Relaxed structures from a DFT study of Co substituting for Si at the asymmetric 61.9° grain boundary (1 -5 5)/(-7 -1 1) (Σ17) in fluorite CoSi2

They can include metastable forms and reference structures, such as a clean host or a free molecule. Learned potentials proposed many of the starting structures, and made any amorphous part.

A form of the boundary (Co94Si140), relaxed in r2SCAN:
234
Lattice="7.5173 0 0.0002 1.8793 13.4211 0.0034 -3.7532 9.1563 27.8079" pbc="T T T"
Si 3.755 1.326 0.206
Si 7.523 1.333 0.207
Co 1.884 2.676 0.423
Co 5.632 2.622 0.49
Si 3.775 3.976 0.615
Si 7.501 3.97 0.628
Si 3.768 6.497 0.879
Si 7.492 6.564 0.979
Co 1.93 7.852 1.112
Si 3.752 9.268 1.146
Co 5.58 7.88 1.178
Si 7.519 9.176 1.232
Si 3.758 11.831 1.584
Si 7.521 11.865 1.598
Co 1.896 13.169 1.846
Co 5.623 13.166 1.846
Si 5.637 1.033 2.14
Si 1.881 1.06 2.103
Si 1.892 3.612 2.411
Si 5.628 3.655 2.498
Co 7.506 4.985 2.729
Co 3.777 5.064 2.723
Si 1.786 6.391 2.81
Si 5.724 6.335 2.905
Co 3.761 7.624 3.044
Si 1.8 8.959 3.148
Si 5.72 8.991 3.167
Co 3.747 10.164 3.219
Co 7.533 10.266 3.23
Si 1.895 11.567 3.433
Si 5.628 11.56 3.429
Si 1.902 14.112 3.914
Si 5.618 14.108 3.915
Co 1.889 2.112 4.234
Co 5.63 2.03 4.263
Si -0.042 3.361 4.266
Si 3.803 3.394 4.269
Co 1.87 4.757 4.371
Si 7.428 6.092 4.918
Co 5.593 7.58 4.949
Si 3.829 5.992 4.972
Co 1.904 7.455 4.952
Si 7.533 8.782 5.038
Si 3.756 11.304 5.101
Si 7.518 11.317 5.118
Si 3.726 8.876 5.194
Co 1.897 12.522 5.532
Co 5.622 12.513 5.531
Co 1.879 15.32 6
Co 5.637 15.318 6.007
Si 7.511 13.846 6.11
Si 3.763 13.869 6.091
Si 5.634 3.357 6.244
Si 1.875 3.348 6.282
Co 5.64 5.541 6.457
Co 1.89 5.555 6.586
Co 5.644 9.805 6.622
Co 1.903 9.723 6.72
Co 3.78 11.744 7.264
Co 7.497 11.735 7.264
Si -0.022 5.926 7.594
Si 3.79 5.922 7.607
Si 1.887 7.61 7.58
Si 5.639 7.683 7.621
Co 1.874 13.527 7.722
Co 5.639 13.498 7.748
Si -0.06 9.496 7.96
Si 3.838 9.502 7.979
Co 3.755 15.282 7.965
Co 7.515 15.286 7.959
Co -0.021 3.762 8.072
Co 3.773 3.757 8.084
Si 1.881 11.391 8.413
Si 5.64 11.325 8.512
Co 0.024 7.545 9.068
Co 3.742 7.545 9.076
Si 3.751 13.209 9.054
Si 7.522 13.212 9.058
Si 5.638 15.148 9.299
Si 1.876 15.151 9.3
Co 1.88 9.263 9.389
Si 1.879 3.613 9.523
Si 5.635 3.609 9.552
Co 0.037 11.046 9.757
Co 3.725 11.044 9.755
Si -0.003 5.325 9.974
Si 3.762 5.325 9.983
Si 1.881 7.119 10.393
Si 5.641 7.232 10.372
Co 3.757 14.911 10.531
Co 7.516 14.912 10.535
Si -0.087 9.031 10.818
Si 3.85 9.03 10.822
Si 5.639 10.878 11.107
Co 1.877 5.06 11.241
Co 5.641 5.106 11.235
Si 1.881 10.958 11.163
Si 0.005 12.739 11.488
Si 3.757 12.739 11.478
Si 1.876 14.615 11.873
Si 5.639 14.613 11.87
Co 1.878 8.805 11.957
Co 5.642 8.785 12.119
Si 3.762 16.422 12.248
Si 7.52 16.443 12.248
Si -0.002 4.844 12.585
Si 3.761 4.839 12.583
Co 1.89 12.504 12.79
Co 5.629 12.481 12.751
Si 1.881 6.665 12.938
Si 5.643 6.657 12.959
Si 3.729 8.515 13.348
Si 0.03 8.531 13.365
Co 1.891 16.172 13.554
Co 5.631 16.165 13.552
Si 1.881 10.37 13.706
Si 5.647 10.387 13.737
Si -0.003 12.197 14.072
Si 3.763 12.214 14.103
Co 0.013 6.42 14.257
Co 3.753 6.413 14.255
Si 5.614 14.054 14.444
Si 1.915 14.069 14.461
Si 0.001 15.927 14.85
Si 3.763 15.919 14.871
Co 3.754 10.08 15.019
Co 0.015 10.104 15.058
Si 1.883 17.745 15.226
Si 5.646 17.741 15.224
Si -1.876 6.141 15.56
Si 1.882 6.162 15.561
Co 0.001 13.799 15.69
Si 0.005 7.972 15.939
Si 3.768 7.97 15.936
Co 3.766 13.779 15.852
Si 1.887 9.845 16.331
Si 5.639 9.846 16.321
Si 3.763 11.627 16.646
Co 0.003 17.478 16.574
Co 3.767 17.524 16.568
Si 0.005 11.707 16.702
Si 1.794 13.554 16.987
Si 5.731 13.554 16.991
Co -1.872 7.673 17.273
Co 1.887 7.674 17.278
Si 0.003 15.352 17.437
Si 3.763 15.465 17.416
Si 1.882 17.259 17.826
Si 5.647 17.26 17.835
Co 1.919 11.54 18.054
Co 5.607 11.538 18.052
Si 0.009 18.976 18.257
Si 3.765 18.972 18.286
Co 3.764 13.321 18.42
Si 0.006 7.436 18.51
Si 3.768 7.433 18.509
Co 1.902 15.039 18.733
Co 5.62 15.039 18.741
Si -1.878 9.373 18.751
Si 1.893 9.375 18.755
Si 0.004 11.259 19.297
Si 3.763 11.194 19.396
Co 1.871 18.827 19.724
Co 5.665 18.823 19.737
Co -1.871 7.298 19.85
Co 1.889 7.303 19.844
Si 1.806 13.083 19.83
Si 5.704 13.088 19.848
Co 0.005 9.086 20.061
Co 3.77 9.058 20.087
Si 0.005 14.901 20.187
Si 3.757 14.975 20.229
Si 1.854 16.662 20.202
Si 5.666 16.658 20.215
Co -1.853 10.849 20.545
Co 1.864 10.841 20.545
Co 3.741 12.862 21.089
Co 0 12.78 21.187
Co 3.754 17.029 21.223
Co 0.004 17.043 21.352
Si 3.769 19.236 21.527
Si 0.01 19.227 21.565
Si -1.867 8.739 21.699
Si 1.881 8.716 21.717
Co 0.007 7.267 21.801
Co 3.765 7.264 21.809
Co 0.022 10.071 22.278
Co 3.747 10.063 22.277
Si 1.918 13.708 22.615
Si -1.874 11.268 22.691
Si 1.888 11.28 22.708
Si -1.889 13.802 22.771
Si 1.815 16.593 22.837
Co 0.051 15.005 22.86
Co 3.739 15.13 22.857
Si -1.784 16.492 22.891
Co 3.774 17.827 23.438
Si 1.841 19.191 23.54
Si 5.686 19.223 23.543
Co 0.014 20.554 23.546
Co 3.755 20.473 23.575
Si 0.026 8.476 23.894
Si 3.742 8.473 23.895
Si 0.016 11.024 24.38
Si 3.749 11.018 24.376
Co -1.889 12.319 24.579
Co 1.897 12.421 24.589
Si -0.076 13.593 24.642
Si 3.844 13.625 24.661
Co 1.883 14.96 24.765
Si -0.08 16.249 24.904
Si 3.858 16.193 24.999
Co 1.867 17.521 25.086
Co -1.862 17.599 25.08
Si 0.016 18.93 25.311
Si 3.752 18.972 25.398
Si 3.763 21.524 25.706
Si 0.007 21.551 25.669
Co 0.021 9.419 25.963
Co 3.748 9.415 25.962
Si -1.877 10.72 26.211
Si 1.886 10.753 26.225
Si -1.875 13.408 26.576
Co 0.064 14.704 26.631
Si 1.892 13.316 26.663
Co 3.714 14.733 26.697
Si -1.848 16.02 26.83
Si 1.876 16.087 26.93
Si -1.857 18.614 27.181
Si 1.869 18.609 27.194
Co 0.012 19.962 27.319
Co 3.76 19.909 27.386
Si -1.879 21.251 27.602
Si 1.889 21.259 27.603

A form of the boundary (Co94Si140), relaxed in r2SCAN:
234
Lattice="7.5173 0 0.0064 1.8793 13.4211 -0.0007 -3.734 9.2206 27.7565" pbc="T T T"
Si 3.754 1.322 0.204
Si 7.523 1.326 0.204
Co 1.885 2.671 0.419
Co 5.633 2.617 0.476
Si 3.777 3.972 0.605
Si 7.499 3.966 0.618
Si 3.77 6.498 0.875
Si 7.491 6.565 0.976
Co 1.932 7.854 1.114
Co 5.58 7.883 1.181
Si 7.521 9.177 1.23
Si 3.753 9.279 1.17
Si 3.756 11.827 1.604
Si 7.521 11.868 1.604
Co 1.9 13.164 1.847
Co 5.619 13.162 1.844
Si 5.638 1.026 2.127
Si 1.88 1.06 2.094
Si 1.889 3.613 2.402
Si 5.63 3.646 2.485
Co 7.502 4.982 2.721
Co 3.782 5.062 2.715
Si 1.787 6.387 2.799
Si 5.722 6.335 2.898
Co 3.76 7.627 3.042
Si 1.805 8.964 3.153
Si 5.718 9.002 3.165
Co 7.54 10.271 3.217
Co 3.75 10.177 3.255
Si 5.611 11.559 3.449
Si 1.91 11.566 3.462
Si 1.914 14.098 3.909
Si 5.604 14.099 3.905
Co 5.633 2.004 4.245
Co 1.888 2.116 4.216
Si 3.809 3.391 4.249
Si -0.046 3.355 4.25
Co 1.87 4.758 4.36
Si 7.424 6.089 4.893
Co 1.895 7.44 4.942
Co 5.577 7.587 4.947
Si 3.832 5.983 4.965
Si 7.526 8.771 5.012
Si 7.495 11.276 5.127
Si 3.721 8.875 5.194
Si 3.747 11.277 5.262
Co 1.897 12.497 5.579
Co 5.61 12.497 5.554
Co 1.889 15.285 5.972
Co 5.636 15.308 5.965
Si 3.756 13.817 6.059
Si 7.521 13.88 6.134
Si 1.881 3.349 6.25
Si 5.639 3.363 6.197
Co 5.667 5.539 6.44
Co 1.914 5.542 6.592
Co 5.745 9.807 6.604
Co 1.955 9.699 6.655
Co 7.508 11.767 7.257
Si 3.82 5.948 7.588
Si -0.004 5.979 7.559
Si 1.92 7.615 7.553
Si 5.663 7.708 7.599
Co 5.649 13.574 7.689
Co 1.858 13.566 7.756
Si 3.886 9.58 7.919
Co 3.777 15.282 7.911
Co 7.503 15.387 7.949
Co 0.008 3.825 8.012
Si -0.016 9.55 7.97
Co 3.756 3.791 8.096
Si 2.019 11.395 8.172
Si 5.569 11.386 8.381
Si 3.833 13.176 8.87
Co 0.052 7.585 9.041
Co 3.773 7.595 9.037
Si 7.427 13.273 8.979
Si 1.888 15.289 9.214
Co 1.912 9.305 9.324
Si 5.648 15.177 9.297
Si 1.887 3.624 9.5
Si 5.654 3.647 9.536
Co 0.098 11.15 9.735
Co 3.696 11.119 9.731
Si 0.019 5.363 9.941
Si 3.778 5.366 9.963
Co 1.903 13.026 10.231
Si 5.668 7.265 10.339
Si 1.908 7.141 10.354
Co 3.732 14.862 10.479
Co 7.581 14.893 10.525
Si -0.053 9.084 10.77
Si 3.867 9.064 10.782
Si 5.666 10.914 11.051
Co 1.895 5.074 11.21
Co 5.661 5.135 11.206
Si 1.887 10.888 11.173
Si 3.861 12.747 11.484
Si -0.053 12.755 11.51
Si 5.652 14.629 11.83
Co 1.907 8.8 11.933
Si 1.904 14.707 11.914
Co 5.668 8.83 12.061
Si 3.778 16.44 12.202
Si 7.547 16.477 12.222
Si 3.781 4.857 12.544
Si 0.018 4.886 12.566
Co 1.922 12.537 12.723
Co 5.645 12.495 12.766
Si 1.898 6.67 12.908
Si 5.668 6.693 12.928
Si 3.77 8.53 13.314
Si 0.043 8.551 13.32
Co 1.912 16.227 13.543
Co 5.653 16.178 13.5
Si 1.912 10.393 13.671
Si 5.654 10.403 13.703
Si 0.032 12.234 14.051
Si 3.774 12.244 14.083
Co 3.774 6.41 14.211
Co 0.033 6.459 14.255
Si 1.916 14.107 14.44
Si 5.643 14.086 14.435
Si 0.018 15.944 14.826
Si 3.788 15.966 14.846
Co 0.041 10.142 14.988
Co 3.764 10.1 15.031
Si 1.905 17.78 15.21
Si 5.668 17.751 15.189
Si -1.861 6.16 15.532
Si 1.908 6.197 15.552
Co 0.019 13.807 15.693
Si 3.782 7.93 15.84
Co 3.78 13.837 15.821
Si 0.034 8.008 15.924
Si 5.739 9.882 16.244
Si 1.825 9.89 16.27
Co 0.025 17.502 16.549
Co 3.791 17.563 16.544
Si 3.799 11.749 16.581
Si 0.02 11.723 16.703
Si 1.82 13.573 16.972
Si 5.739 13.553 16.984
Co -1.895 7.743 17.229
Co 1.954 7.775 17.275
Si 0.018 15.372 17.416
Si 3.779 15.495 17.4
Co 3.783 9.611 17.523
Si 1.909 17.271 17.791
Si 5.667 17.274 17.813
Co 1.991 11.518 18.023
Co 5.588 11.487 18.019
Si 0.032 18.99 18.219
Si 3.799 19.013 18.254
Co 3.774 13.332 18.431
Si 3.798 7.348 18.54
Si 0.038 7.46 18.457
Co 1.914 15.042 18.718
Co 5.634 15.052 18.713
Si -1.741 9.364 18.775
Si 1.853 9.46 18.884
Si 0.117 11.251 19.374
Si 3.667 11.242 19.582
Co 1.931 18.846 19.658
Co 5.678 18.812 19.743
Co -1.817 7.25 19.805
Co 1.909 7.355 19.843
Si 1.8 13.057 19.836
Si 5.702 13.087 19.784
Co 3.828 9.071 19.999
Co 0.037 9.063 20.066
Si 0.023 14.929 20.155
Si 3.766 15.022 20.201
Si 1.866 16.689 20.166
Si 5.69 16.658 20.195
Co -1.822 10.869 20.498
Co 3.731 12.938 21.099
Co -0.058 12.83 21.151
Co 3.772 17.095 21.162
Co 0.019 17.098 21.314
Si 3.805 19.288 21.504
Si -1.835 8.757 21.62
Si 0.047 19.274 21.557
Si 1.93 8.82 21.695
Co 0.05 7.329 21.79
Co 3.797 7.352 21.782
Co 0.076 10.14 22.2
Co 3.789 10.14 22.175
Si 1.939 11.36 22.493
Si -1.809 11.361 22.627
Si 1.965 13.762 22.56
Si -1.84 13.866 22.743
Co 0.109 15.049 22.807
Co 3.791 15.197 22.812
Si 1.854 16.654 22.79
Si -1.738 16.548 22.861
Co 3.816 17.879 23.394
Si 1.878 19.246 23.505
Si 5.732 19.282 23.504
Co 3.798 20.521 23.538
Co 0.053 20.633 23.509
Si 0.083 8.538 23.85
Si 3.772 8.539 23.845
Si 0.075 11.078 24.305
Si 3.776 11.071 24.292
Co -1.854 12.366 24.538
Co 1.937 12.46 24.5
Si -0.032 13.635 24.589
Si 3.881 13.673 24.602
Co 1.926 15.01 24.713
Si -0.036 16.302 24.856
Si 3.899 16.25 24.955
Co 1.904 17.574 25.04
Co -1.816 17.655 25.034
Si 0.056 18.991 25.269
Si 3.797 19.024 25.353
Si 0.048 21.611 25.627
Si 3.806 21.577 25.66
Co 0.067 9.475 25.91
Co 3.786 9.473 25.907
Si -1.835 10.769 26.15
Si 1.93 10.81 26.15
Si -1.835 13.46 26.524
Si 1.934 13.358 26.585
Co 0.106 14.753 26.574
Co 3.754 14.783 26.64
Si -1.805 16.072 26.778
Si 1.916 16.139 26.88
Si -1.813 18.671 27.136
Si 1.909 18.665 27.149
Co 0.053 20.02 27.278
Co 3.802 19.966 27.335
Si -1.837 21.311 27.55
Si 1.932 21.314 27.551

A form of the boundary (Co94Si140), relaxed in r2SCAN:
234
Lattice="7.5173 0 -0.0045 1.8793 13.4211 0.0019 -3.8001 9.2177 27.7372" pbc="T T T"
Si 3.755 1.308 0.205
Si 7.517 1.314 0.206
Co 5.631 2.62 0.446
Co 1.883 2.653 0.441
Si 3.768 3.975 0.607
Si 7.507 3.967 0.619
Si 3.767 6.507 0.872
Si 7.495 6.558 0.967
Co 1.913 7.866 1.122
Si 3.758 9.245 1.149
Co 5.602 7.886 1.181
Si 7.519 9.211 1.261
Si 7.522 11.811 1.547
Si 3.757 11.831 1.606
Co 1.855 13.16 1.899
Co 5.667 13.156 1.895
Si 1.881 1.057 2.111
Si 5.638 1.111 2.074
Si 1.893 3.622 2.411
Si 5.625 3.655 2.479
Co 7.499 4.98 2.715
Co 3.783 5.056 2.706
Si 1.791 6.379 2.788
Si 5.727 6.333 2.894
Co 3.769 7.612 3.039
Si 1.774 8.956 3.15
Si 5.748 8.986 3.171
Co 3.743 10.122 3.208
Co 7.529 10.349 3.305
Si 1.968 11.504 3.446
Si 5.555 11.499 3.439
Co 7.517 12.847 3.727
Si 1.976 14.165 3.949
Si 5.537 14.162 3.943
Co 5.625 1.979 4.234
Co 1.883 2.151 4.242
Si -0.075 3.386 4.279
Si 3.827 3.418 4.279
Co 1.867 4.768 4.362
Si 7.425 6.066 4.911
Co 1.915 7.44 4.927
Co 5.625 7.572 4.936
Si 3.832 5.987 4.953
Si 7.559 8.748 5.017
Si 3.775 11.26 5.129
Si 3.73 8.842 5.174
Si 7.529 11.101 5.522
Co 1.857 12.495 5.499
Co 5.673 12.493 5.498
Co 1.872 15.337 5.998
Co 5.634 15.322 5.999
Si 7.512 13.79 6.15
Si 3.757 13.87 6.126
Si 5.625 3.347 6.227
Si 1.87 3.376 6.273
Co 5.614 5.526 6.439
Co 1.862 5.573 6.576
Co 5.511 9.817 6.58
Co 1.795 9.748 6.693
Co 3.744 11.787 7.255
Si 3.767 5.948 7.584
Si -0.054 5.956 7.578
Si 1.844 7.632 7.557
Si 5.604 7.71 7.588
Co 5.618 13.547 7.727
Co 1.877 13.581 7.704
Si 7.365 9.589 7.915
Co 7.497 15.283 7.934
Si 3.778 9.55 7.982
Co 3.735 15.366 7.959
Co -0.06 3.798 8.064
Co 3.769 3.789 8.063
Si 1.755 11.447 8.309
Si 5.68 11.386 8.413
Co -0.025 7.594 9.03
Co 3.702 7.573 9.046
Si 7.499 13.164 8.952
Si 3.738 13.258 9.026
Co 1.838 9.301 9.33
Si 1.857 15.178 9.283
Si 5.612 15.173 9.274
Si 5.611 3.622 9.534
Si 1.853 3.652 9.508
Co 0.008 11.053 9.73
Co 3.688 11.092 9.711
Si -0.038 5.365 9.953
Si 3.736 5.356 9.958
Si 5.6 7.262 10.339
Si 1.84 7.159 10.359
Co 3.736 14.948 10.519
Co 7.493 14.908 10.488
Si -0.129 9.051 10.794
Si 3.811 9.077 10.775
Si 5.597 10.912 11.057
Si 1.86 10.994 11.124
Co 1.846 5.101 11.212
Co 5.611 5.134 11.208
Si -0.025 12.754 11.438
Si 3.725 12.77 11.442
Si 1.847 14.638 11.841
Si 5.62 14.634 11.833
Co 1.84 8.841 11.915
Co 5.598 8.815 12.084
Si 3.733 16.46 12.219
Si 7.492 16.46 12.2
Si -0.034 4.874 12.558
Si 3.73 4.868 12.551
Co 5.598 12.507 12.714
Co 1.861 12.535 12.762
Si 1.845 6.703 12.908
Si 5.608 6.69 12.926
Si 3.687 8.546 13.307
Si -0.009 8.565 13.33
Co 1.86 16.199 13.52
Co 5.606 16.191 13.512
Si 1.846 10.402 13.669
Si 5.614 10.416 13.701
Si -0.034 12.229 14.038
Si 3.734 12.243 14.07
Co 3.72 6.446 14.219
Co -0.026 6.454 14.227
Si 1.893 14.099 14.432
Si 5.589 14.08 14.409
Si 3.735 15.942 14.831
Si -0.028 15.956 14.813
Co -0.018 10.138 15.025
Co 3.719 10.11 14.977
Si 1.85 17.777 15.188
Si 5.614 17.772 15.181
Si -1.912 6.185 15.539
Si 1.847 6.185 15.521
Co -0.018 13.83 15.655
Co 3.739 13.805 15.824
Si -0.04 8.011 15.906
Si 3.733 8.008 15.898
Si 1.855 9.875 16.297
Si 5.605 9.891 16.301
Co -0.031 17.511 16.531
Co 3.734 17.544 16.527
Si 3.719 11.651 16.615
Si -0.017 11.733 16.682
Si 5.709 13.594 16.946
Si 1.769 13.568 16.965
Co 1.844 7.697 17.221
Co -1.913 7.737 17.251
Si -0.02 15.383 17.4
Si 3.74 15.487 17.38
Si 1.844 17.289 17.781
Si 5.618 17.28 17.786
Co 1.891 11.553 18.028
Co 5.572 11.592 18.009
Si -0.031 19.023 18.205
Si 3.727 18.993 18.232
Co 3.742 13.344 18.409
Si -0.033 7.473 18.465
Si 3.722 7.467 18.457
Si 1.842 9.387 18.713
Co 1.878 15.073 18.694
Co 5.604 15.052 18.71
Si -1.919 9.481 18.787
Si -0.1 11.26 19.327
Si 3.824 11.198 19.43
Co 5.64 18.847 19.675
Co 1.811 18.856 19.676
Co 1.845 7.279 19.78
Co -1.917 7.362 19.805
Si -1.785 13.056 19.824
Si 1.802 13.096 19.757
Co -0.038 9.098 20.013
Co 3.702 9.064 20.035
Si -0.024 14.935 20.151
Si 3.736 15.014 20.183
Si 1.813 16.697 20.155
Si 5.634 16.689 20.161
Co 1.836 10.858 20.485
Co 3.784 12.897 21.046
Co 0.069 12.828 21.159
Co 3.718 17.073 21.163
Co -0.035 17.119 21.301
Si -0.045 19.298 21.512
Si 3.71 19.269 21.466
Si 1.823 8.775 21.613
Si -1.932 8.855 21.589
Co -0.054 7.323 21.74
Co 3.708 7.308 21.741
Co -0.093 10.152 22.241
Co 3.723 10.151 22.24
Si -1.949 11.544 22.217
Si 1.805 11.385 22.61
Si 1.85 13.804 22.565
Si -1.979 13.897 22.722
Co -0.045 15.073 22.803
Co 3.665 15.205 22.812
Si -1.845 16.579 22.828
Si 1.748 16.658 22.786
Co 3.713 17.877 23.378
Si 1.753 19.227 23.46
Si 5.655 19.259 23.461
Co 3.697 20.494 23.497
Co -0.045 20.666 23.505
Si 0.043 8.483 23.797
Si 3.604 8.48 23.79
Co -1.937 9.798 24.012
Si 0.025 11.147 24.3
Si 3.612 11.141 24.294
Co -1.949 12.296 24.435
Co 1.837 12.523 24.532
Si -0.168 13.659 24.568
Si 3.805 13.689 24.589
Co 1.811 15.033 24.7
Si -0.147 16.312 24.846
Si 3.789 16.267 24.951
Co 1.797 17.589 25.034
Co -1.919 17.665 25.024
Si -0.045 18.99 25.261
Si 3.687 19.023 25.328
Si 3.699 21.588 25.628
Si -0.058 21.534 25.665
Co -0.087 9.49 25.845
Co 3.725 9.485 25.84
Si 1.823 10.815 26.133
Si -1.942 10.834 26.192
Si -1.939 13.435 26.479
Si 1.822 13.4 26.59
Co -0.022 14.759 26.558
Co 3.666 14.779 26.617
Si -1.915 16.087 26.772
Si 1.813 16.139 26.868
Si -1.927 18.679 27.12
Si 1.812 18.671 27.132
Co -0.051 20.025 27.293
Co 3.697 19.992 27.298
Si -1.938 21.331 27.533
Si 1.825 21.337 27.535

A form of the boundary (Co94Si140), relaxed in r2SCAN:
234
Lattice="7.5173 0 0.0064 1.8793 13.4211 -0.0045 -3.6978 9.2036 27.7666" pbc="T T T"
Si 3.756 1.312 0.208
Si 7.518 1.319 0.209
Co 5.633 2.629 0.435
Co 1.885 2.661 0.461
Si 3.774 3.979 0.609
Si 7.504 3.972 0.618
Si 3.768 6.502 0.877
Si 7.492 6.556 0.973
Co 1.918 7.856 1.124
Co 5.595 7.881 1.182
Si 7.522 9.192 1.223
Si 3.755 9.255 1.185
Si 7.522 11.818 1.517
Si 3.759 11.824 1.621
Co 1.865 13.159 1.874
Co 5.659 13.153 1.882
Si 1.884 1.058 2.113
Si 5.64 1.112 2.056
Si 1.892 3.622 2.427
Si 5.629 3.65 2.48
Co 7.497 4.978 2.724
Co 3.789 5.051 2.721
Si 1.79 6.375 2.798
Si 5.722 6.333 2.899
Co 3.757 7.613 3.044
Si 1.786 8.953 3.157
Si 5.739 8.99 3.159
Co 7.542 10.331 3.221
Co 3.753 10.135 3.268
Si 1.991 11.514 3.465
Si 5.536 11.506 3.468
Co 7.516 12.843 3.67
Si 1.994 14.159 3.928
Si 5.529 14.153 3.936
Co 5.634 1.954 4.238
Co 1.891 2.158 4.249
Si -0.07 3.379 4.28
Si 3.835 3.404 4.286
Co 1.868 4.768 4.374
Si 7.418 6.064 4.909
Co 1.886 7.442 4.943
Co 5.574 7.579 4.939
Si 3.83 5.984 4.971
Si 7.517 8.731 4.997
Si 3.713 8.868 5.224
Si 7.512 11.113 5.274
Si 3.741 11.27 5.321
Co 1.854 12.52 5.486
Co 5.652 12.512 5.5
Co 1.893 15.318 5.993
Co 5.635 15.305 6.006
Si 3.764 13.748 6.127
Si 5.644 3.342 6.215
Si 7.519 13.856 6.166
Si 1.887 3.355 6.296
Co 5.664 5.525 6.438
Co 1.927 5.551 6.598
Co 5.793 9.794 6.597
Co 1.967 9.766 6.712
Co 7.535 11.766 7.326
Si 0.003 5.938 7.572
Si 3.828 5.945 7.6
Si 1.925 7.629 7.561
Si 5.679 7.695 7.608
Co 5.663 13.53 7.744
Co 1.884 13.563 7.711
Si 3.919 9.585 7.933
Co 3.784 15.249 7.936
Si -0.012 9.534 8.011
Co 7.547 15.368 7.959
Co 0.041 3.779 8.064
Co 3.779 3.781 8.076
Si 2.009 11.436 8.349
Si 5.599 11.367 8.449
Co 0.067 7.553 9.049
Co 3.791 7.584 9.044
Si 3.782 13.138 8.96
Si 7.542 13.254 9.054
Co 1.93 9.282 9.344
Si 1.903 15.164 9.281
Si 5.672 15.162 9.282
Si 1.914 3.607 9.52
Si 5.667 3.635 9.547
Co 3.757 11.031 9.759
Co 0.074 11.079 9.756
Si 0.04 5.339 9.956
Si 3.796 5.351 9.97
Si 1.926 7.134 10.363
Si 5.684 7.251 10.354
Co 3.789 14.889 10.49
Co 7.545 14.94 10.535
Si 3.898 9.03 10.814
Si -0.046 9.055 10.789
Si 5.683 10.894 11.089
Si 1.905 10.976 11.144
Co 1.918 5.073 11.227
Co 5.677 5.13 11.221
Si 3.794 12.739 11.439
Si 0.042 12.758 11.469
Si 1.914 14.624 11.842
Si 5.664 14.621 11.846
Co 1.921 8.815 11.922
Co 5.691 8.793 12.108
Si 3.798 16.425 12.207
Si 7.556 16.467 12.234
Si 0.039 4.859 12.561
Si 3.797 4.853 12.569
Co 5.663 12.496 12.735
Co 1.929 12.523 12.768
Si 1.923 6.681 12.915
Si 5.685 6.671 12.95
Si 0.079 8.543 13.339
Si 3.771 8.524 13.328
Co 1.933 16.188 13.52
Co 5.662 16.178 13.526
Si 1.924 10.384 13.678
Si 5.69 10.4 13.717
Si 0.033 12.212 14.046
Si 3.799 12.228 14.085
Co 0.06 6.434 14.237
Co 3.79 6.424 14.243
Si 1.952 14.088 14.435
Si 5.644 14.069 14.424
Si 0.038 15.941 14.813
Si 3.799 15.931 14.849
Co 0.06 10.116 15.028
Co 3.793 10.089 14.995
Si 1.925 17.759 15.194
Si 5.684 17.753 15.202
Si -1.833 6.145 15.53
Si 1.925 6.187 15.556
Co 0.032 13.819 15.655
Co 3.802 13.797 15.841
Si 0.058 7.991 15.917
Si 3.809 7.988 15.921
Si 1.929 9.873 16.324
Si 5.681 9.854 16.295
Co 0.046 17.483 16.542
Co 3.805 17.539 16.536
Si 3.817 11.636 16.619
Si 0.039 11.718 16.674
Si 1.825 13.582 16.949
Si 5.769 13.557 16.974
Co -1.822 7.672 17.228
Co 1.933 7.723 17.273
Si 0.038 15.361 17.409
Si 3.796 15.478 17.4
Si 1.927 17.261 17.793
Si 5.683 17.273 17.807
Co 5.648 11.533 18.007
Co 1.965 11.581 18.004
Si 0.056 18.977 18.216
Si 3.809 19.005 18.243
Co 3.793 13.33 18.419
Si 0.05 7.45 18.482
Si 3.819 7.448 18.482
Si -1.819 9.358 18.709
Co 1.932 15.028 18.719
Co 5.656 15.059 18.714
Si 1.94 9.474 18.803
Si 0.123 11.245 19.314
Si 3.714 11.176 19.414
Co 1.944 18.831 19.687
Co 5.682 18.833 19.699
Co -1.824 7.244 19.804
Co 1.939 7.363 19.827
Si 1.804 13.027 19.83
Si 5.734 13.078 19.752
Co 0.059 9.082 20.019
Co 3.839 9.049 20.052
Si 0.043 14.918 20.155
Si 3.798 14.984 20.202
Si 1.895 16.668 20.163
Si 5.72 16.674 20.191
Co -1.812 10.846 20.437
Co 3.756 12.846 21.051
Co -0.071 12.818 21.166
Co 3.795 17.061 21.166
Co 0.058 17.087 21.325
Si 0.078 19.27 21.548
Si 3.835 19.257 21.467
Si -1.796 8.756 21.597
Si 1.958 8.864 21.636
Co 0.088 7.307 21.757
Co 3.829 7.294 21.77
Co 0.071 10.1 22.263
Co 3.868 10.092 22.277
Si 1.981 11.343 22.442
Si -1.789 11.5 22.489
Si 2.009 13.744 22.539
Si -1.795 13.881 22.766
Co 0.148 15.033 22.824
Co 3.837 15.17 22.82
Si 1.893 16.628 22.793
Si -1.696 16.548 22.854
Co 3.854 17.844 23.389
Si 1.887 19.208 23.477
Si 5.793 19.233 23.483
Co 3.832 20.454 23.514
Co 0.089 20.658 23.525
Si 0.194 8.459 23.827
Si 3.729 8.454 23.835
Co -1.793 9.769 24.093
Si 0.187 11.106 24.295
Si 3.731 11.098 24.298
Co -1.82 12.281 24.542
Co 1.97 12.477 24.495
Si -0.017 13.622 24.604
Si 3.936 13.659 24.606
Co 1.966 14.999 24.719
Si 0 16.279 24.864
Si 3.933 16.237 24.965
Co -1.774 17.635 25.039
Co 1.934 17.561 25.042
Si 0.093 18.962 25.283
Si 3.831 18.99 25.336
Si 0.083 21.5 25.707
Si 3.839 21.554 25.65
Co 0.064 9.459 25.881
Co 3.858 9.453 25.889
Si 1.963 10.788 26.142
Si -1.799 10.794 26.246
Si -1.799 13.42 26.54
Si 1.967 13.357 26.578
Co 0.128 14.731 26.581
Co 3.804 14.756 26.639
Si -1.77 16.056 26.79
Si 1.954 16.11 26.886
Si -1.782 18.64 27.145
Si 1.949 18.633 27.154
Co 0.09 19.983 27.328
Co 3.838 19.951 27.302
Si -1.796 21.293 27.554
Si 1.966 21.3 27.555
